Relaxed surfaces of Hf7N8Rb (P-6m2)

Miller indices refer to the conventional cell with roughly a = 3.2 Å, c = 22.5 Å. A slab's termination, or an adsorbate's site, needn't be the most stable one. Unless it was free, the lattice is the bulk crystal's, which may come from another functional.

A (0001) slab (14 Hf, 16 N and 2 Rb atoms), relaxed in r2SCAN:
32
Lattice="3.2156 0 0 0 5.5696 0 0 0 38.4382" pbc="T T F"
Rb 1.608 0.855 8.044
N 0 1.838 10.238
N 1.608 4.672 10.286
Hf 1.608 2.802 11.144
Hf 0 5.567 11.228
N 1.608 0.944 12.684
N 0 3.707 12.665
Hf 0 1.867 13.964
Hf 1.608 4.642 13.976
N 0 0.007 15.269
N 1.608 2.786 15.27
Hf 1.608 0.931 16.566
Hf 0 3.717 16.566
N 0 1.86 17.827
N 1.608 4.646 17.828
Hf 0 0.004 19.22
Hf 1.608 2.788 19.218
N 0 1.861 20.611
N 1.608 4.645 20.611
Hf 1.608 0.932 21.872
Hf 0 3.715 21.872
N 0 0.001 23.168
N 1.608 2.792 23.17
Hf 0 1.857 24.462
Hf 1.608 4.652 24.474
N 1.608 0.922 25.773
N 0 3.729 25.754
Hf 1.608 2.782 27.21
Hf 0 0.017 27.294
N 0 1.887 28.152
N 1.608 4.623 28.2
Rb 0 3.64 30.394

A (10-13) slab (28 Hf, 32 N and 4 Rb atoms), relaxed in r2SCAN with the first 28 atoms held:
64
Lattice="3.2156 0 0 1.6078 24.0368 0 0 0 29.0108" pbc="T T F"
N 1.608 12.391 12.179
N 3.216 20.473 12.205
Rb 3.216 9.921 12.253
Hf 1.608 18.971 12.638
N 3.216 17.436 13.059
N 3.216 1.761 13.189
N 1.608 4.536 13.227
N 3.216 7.128 13.198
N 3.216 23.084 13.172
Hf 1.608 15.894 13.477
N 3.216 14.338 13.891
Hf 1.608 12.672 14.263
Hf 3.216 21.133 14.429
Hf 1.608 2.658 14.511
Hf 1.608 23.941 14.48
Hf 3.216 5.558 14.596
N 3.216 11.424 14.79
N 1.608 19.505 14.816
Rb 1.608 8.953 14.865
Hf 3.216 18.003 15.249
N 1.608 16.468 15.67
N 1.608 0.793 15.8
N 3.216 3.568 15.838
N 1.608 6.161 15.809
N 1.608 22.116 15.784
Hf 3.216 14.926 16.089
N 1.608 13.37 16.502
Hf 3.216 11.704 16.874
N 1.608 0.68 8.312
Hf 3.216 1.554 9.25
Hf 3.216 22.924 9.391
N 1.608 21.375 9.535
Hf 3.216 19.926 10.144
N 1.608 18.361 10.395
N 1.608 2.663 10.577
N 1.608 23.982 10.605
Hf 3.216 16.888 10.983
N 1.608 15.305 11.26
Hf 3.216 3.553 11.804
Hf 3.216 13.766 11.835
Hf 1.608 0.857 11.94
Hf 1.608 22.076 11.866
Hf 1.608 6.366 12.09
Hf 1.608 20.15 16.938
Hf 3.216 1.774 17.059
Hf 3.216 22.993 17.239
Hf 1.608 4.639 17.362
N 3.216 18.57 17.44
N 1.608 10.512 17.506
Hf 1.608 17.033 17.721
N 1.608 2.555 18.142
Rb 3.216 7.894 18.054
N 3.216 15.559 18.299
N 1.608 23.996 18.354
N 3.216 5.13 18.498
Hf 1.608 13.991 18.554
N 3.216 12.647 19.048
Hf 1.608 10.865 19.577
Hf 1.608 1.332 19.762
N 3.216 9.86 20.263
Hf 3.216 4.381 20.507
N 3.216 2.165 20.622
N 1.608 5.228 21.27
Rb 1.608 7.895 21.869

A (10-13) slab (42 Hf, 48 N and 6 Rb atoms), relaxed in r2SCAN with the first 28 atoms held:
96
Lattice="3.2156 0 0 1.6078 24.0368 0 0 0 34.2332" pbc="T T F"
N 3.216 11.424 14.79
N 1.608 19.505 14.816
Rb 1.608 8.953 14.865
Hf 3.216 18.003 15.249
N 1.608 16.468 15.67
N 1.608 0.793 15.8
N 3.216 3.568 15.838
N 1.608 6.161 15.809
N 1.608 22.116 15.784
Hf 3.216 14.926 16.089
N 1.608 13.37 16.502
Hf 3.216 11.704 16.874
Hf 1.608 20.165 17.041
Hf 3.216 1.69 17.122
Hf 3.216 22.973 17.091
Hf 1.608 4.59 17.207
N 1.608 10.456 17.401
N 3.216 18.537 17.427
Rb 3.216 7.985 17.476
Hf 1.608 17.035 17.86
N 3.216 15.5 18.281
N 1.608 2.601 18.45
N 3.216 5.193 18.42
N 3.216 21.148 18.395
N 1.608 23.862 18.411
Hf 1.608 13.958 18.7
N 3.216 12.402 19.113
Hf 1.608 10.736 19.485
N 1.608 0.654 8.335
Hf 3.216 1.529 9.27
Hf 3.216 22.913 9.425
N 1.608 21.373 9.564
Hf 3.216 19.94 10.169
N 1.608 18.399 10.418
N 1.608 2.626 10.595
N 1.608 23.965 10.636
Hf 3.216 16.924 11.001
N 1.608 15.377 11.221
Rb 3.216 10.234 11.461
Hf 3.216 3.532 11.793
Hf 3.216 13.891 11.818
Hf 1.608 22.062 11.914
Hf 1.608 0.815 11.968
Hf 1.608 6.347 12.033
N 1.608 12.526 12.09
N 3.216 20.45 12.235
Hf 1.608 18.97 12.69
N 3.216 7.071 13.094
N 3.216 17.46 13.07
N 3.216 1.778 13.189
N 1.608 4.505 13.205
N 3.216 23.028 13.254
Hf 1.608 15.939 13.507
N 3.216 14.33 13.887
Hf 1.608 12.633 14.223
Hf 1.608 2.681 14.481
Hf 3.216 21.115 14.466
Hf 1.608 23.956 14.531
Hf 3.216 5.525 14.609
Hf 1.608 0.762 19.643
Hf 3.216 19.233 19.641
Hf 1.608 21.95 19.702
Hf 3.216 3.651 19.91
N 1.608 17.616 20.019
N 3.216 9.513 20.09
Rb 1.608 6.94 20.336
Hf 3.216 16.101 20.433
N 1.608 14.587 20.865
N 3.216 1.628 20.958
N 1.608 20.224 21.019
N 3.216 22.839 20.977
N 1.608 4.204 21.1
Hf 3.216 13.06 21.25
N 1.608 11.485 21.782
Hf 1.608 18.238 22.142
Hf 3.216 9.765 22.186
Hf 1.608 23.855 22.199
Hf 3.216 21.064 22.468
Hf 1.608 2.669 22.614
N 3.216 16.683 22.659
N 1.608 8.593 22.837
Hf 1.608 15.158 22.914
N 1.608 0.607 23.279
Rb 3.216 5.943 23.498
N 3.216 13.675 23.495
N 1.608 22.098 23.576
N 3.216 3.162 23.742
Hf 1.608 12.124 23.782
N 3.216 10.769 24.304
Hf 1.608 9.005 24.897
Hf 3.216 23.481 24.933
N 3.216 8.006 25.603
N 3.216 0.302 25.793
Hf 3.216 2.505 25.77
N 1.608 3.389 26.505
Rb 1.608 6.043 27.218

A (10-10) slab (28 Hf, 32 N and 4 Rb atoms), relaxed in r2SCAN with the first 40 atoms held:
64
Lattice="3.2156 0 0 0 22.5382 0 0 0 31.6806" pbc="T T F"
Hf 1.608 2.65 12.591
N 1.608 6.558 12.591
N 1.608 15.98 12.591
Hf 1.608 19.888 12.591
Hf 0 0 13.52
N 0 3.943 13.52
Hf 0 7.992 13.52
Hf 0 14.546 13.52
N 0 18.595 13.52
N 1.608 1.392 14.448
Hf 1.608 5.243 14.448
N 1.608 8.979 14.448
N 1.608 13.559 14.448
Hf 1.608 17.295 14.448
N 1.608 21.146 14.448
Hf 0 2.65 15.376
N 0 6.558 15.376
Rb 0 11.269 15.376
N 0 15.98 15.376
Hf 0 19.888 15.376
Hf 1.608 0 16.304
N 1.608 3.943 16.304
Hf 1.608 7.992 16.304
Hf 1.608 14.546 16.304
N 1.608 18.595 16.304
N 0 1.392 17.233
Hf 0 5.243 17.233
N 0 8.979 17.233
N 0 13.559 17.233
Hf 0 17.295 17.233
N 0 21.146 17.233
Hf 1.608 2.65 18.161
N 1.608 6.558 18.161
Rb 1.608 11.269 18.161
N 1.608 15.98 18.161
Hf 1.608 19.888 18.161
N 0 3.943 19.089
Hf 0 7.992 19.089
Hf 0 14.546 19.089
N 0 18.595 19.089
Hf 0 0 8.3
N 1.608 1.423 8.925
N 1.608 21.116 8.925
Hf 0 2.629 9.95
Hf 0 19.909 9.95
N 1.608 4.019 10.698
N 1.608 18.519 10.698
Hf 1.608 0 10.815
N 0 1.385 11.686
N 0 21.154 11.686
Hf 0 5.173 11.751
Hf 0 17.365 11.751
Hf 1.608 5.316 19.904
Hf 1.608 17.222 19.904
N 1.608 8.96 20.033
N 1.608 13.578 20.033
N 0 6.453 20.828
N 0 16.085 20.828
Rb 0 11.269 21.051
Hf 1.608 8.066 21.905
Hf 1.608 14.473 21.905
N 0 8.956 22.751
N 0 13.582 22.751
Rb 1.608 11.269 24.113

A (10-11) slab (28 Hf, 32 N and 4 Rb atoms), relaxed in r2SCAN with the first 42 atoms held:
64
Lattice="3.2156 0 0 1.6078 22.7096 0 0 0 31.7413" pbc="T T F"
Hf 3.216 19.51 12.231
Hf 3.216 4.748 12.278
Hf 1.608 14.095 12.498
Hf 1.608 2.061 12.881
N 1.608 18.113 12.994
N 3.216 13.002 13.298
N 1.608 5.94 13.361
Hf 1.608 22.027 13.478
Hf 3.216 16.709 13.756
Rb 1.608 10.615 13.938
N 3.216 3.23 13.961
N 3.216 20.531 14.228
Hf 3.216 7.248 14.458
N 1.608 15.29 14.516
N 1.608 0.585 14.57
Hf 1.608 4.407 15.042
Hf 1.608 19.169 14.995
Hf 3.216 13.754 15.261
N 1.608 8.114 15.5
Hf 3.216 1.72 15.645
N 3.216 17.772 15.758
N 3.216 5.598 16.124
N 1.608 12.66 16.062
Hf 3.216 21.685 16.241
Hf 1.608 16.368 16.52
N 1.608 2.889 16.725
Rb 3.216 10.273 16.702
N 1.608 20.19 16.992
Hf 1.608 6.907 17.221
N 3.216 0.243 17.333
N 3.216 14.949 17.28
Hf 3.216 4.065 17.806
Hf 3.216 18.827 17.759
Hf 1.608 13.412 18.025
N 3.216 7.773 18.264
Hf 1.608 1.378 18.409
N 1.608 17.43 18.522
N 3.216 12.319 18.825
N 1.608 5.257 18.888
Hf 3.216 16.026 19.283
N 3.216 2.547 19.489
Rb 1.608 9.932 19.466
Hf 1.608 22.671 8.3
N 3.216 21.178 8.748
N 1.608 1.295 9.09
Hf 1.608 19.854 9.614
N 3.216 18.382 10.189
Hf 3.216 2.376 10.252
Hf 3.216 22.365 10.796
N 1.608 3.68 11.149
Hf 1.608 17.096 11.093
N 1.608 20.876 11.486
N 3.216 15.601 11.741
N 3.216 0.925 11.826
N 1.608 14.768 19.978
Hf 3.216 6.678 20.074
Hf 1.608 3.859 20.47
Hf 3.216 12.998 20.81
N 1.608 7.489 21.054
N 3.216 4.837 21.465
N 1.608 12.048 21.544
Hf 1.608 6.308 22.823
Rb 3.216 9.771 23.014
N 3.216 7.002 23.71

A (10-12) slab (28 Hf, 32 N and 4 Rb atoms), relaxed in r2SCAN with the first 34 atoms held:
64
Lattice="3.2156 0 0 0 23.2162 0 0 0 30.0897" pbc="T T F"
N 0 18.052 12.411
Rb 0 10.495 12.456
Hf 1.608 7.09 12.571
Hf 0 4.199 12.813
Hf 1.608 16.567 13
Hf 1.608 1.459 13.092
Hf 0 21.88 13.357
N 0 15.068 13.586
N 0 7.826 13.709
N 1.608 20.306 13.924
N 1.608 5.253 14.029
Hf 1.608 13.454 14.143
N 0 2.492 14.303
Hf 0 18.862 14.524
N 1.608 23.009 14.592
N 0 12.273 14.808
N 1.608 17.384 15.115
Rb 1.608 9.827 15.159
Hf 0 6.422 15.274
Hf 1.608 3.531 15.516
Hf 0 15.899 15.704
Hf 0 0.791 15.795
Hf 1.608 21.212 16.06
N 1.608 14.4 16.289
N 1.608 7.158 16.412
N 0 19.638 16.628
N 0 4.585 16.733
Hf 0 12.785 16.847
N 1.608 1.824 17.006
Hf 1.608 18.194 17.227
N 0 22.341 17.296
N 1.608 11.605 17.511
N 0 16.716 17.818
Rb 0 9.158 17.863
Hf 0 23.121 8.278
N 1.608 21.595 8.568
N 1.608 1.142 9.218
Hf 0 20.199 9.273
N 1.608 18.679 9.67
Hf 0 17.296 10.401
Hf 0 2.064 10.48
Hf 1.608 22.531 10.739
N 1.608 15.765 10.848
N 0 20.965 11.251
N 1.608 3.153 11.597
Hf 0 14.299 11.589
N 0 0.478 11.898
Hf 1.608 19.5 11.862
N 1.608 13.03 12.058
Hf 0 2.982 18.148
Hf 1.608 5.857 18.147
Hf 1.608 15.199 18.269
Hf 1.608 0.228 18.412
N 0 13.893 18.879
N 1.608 3.843 19.195
N 0 6.489 19.198
N 0 1.197 19.567
Hf 1.608 12.117 19.552
N 0 11.153 20.266
Hf 1.608 2.613 20.856
Hf 0 5.634 21.231
N 0 3.463 21.673
Rb 1.608 9.206 21.873
N 1.608 6.477 21.968
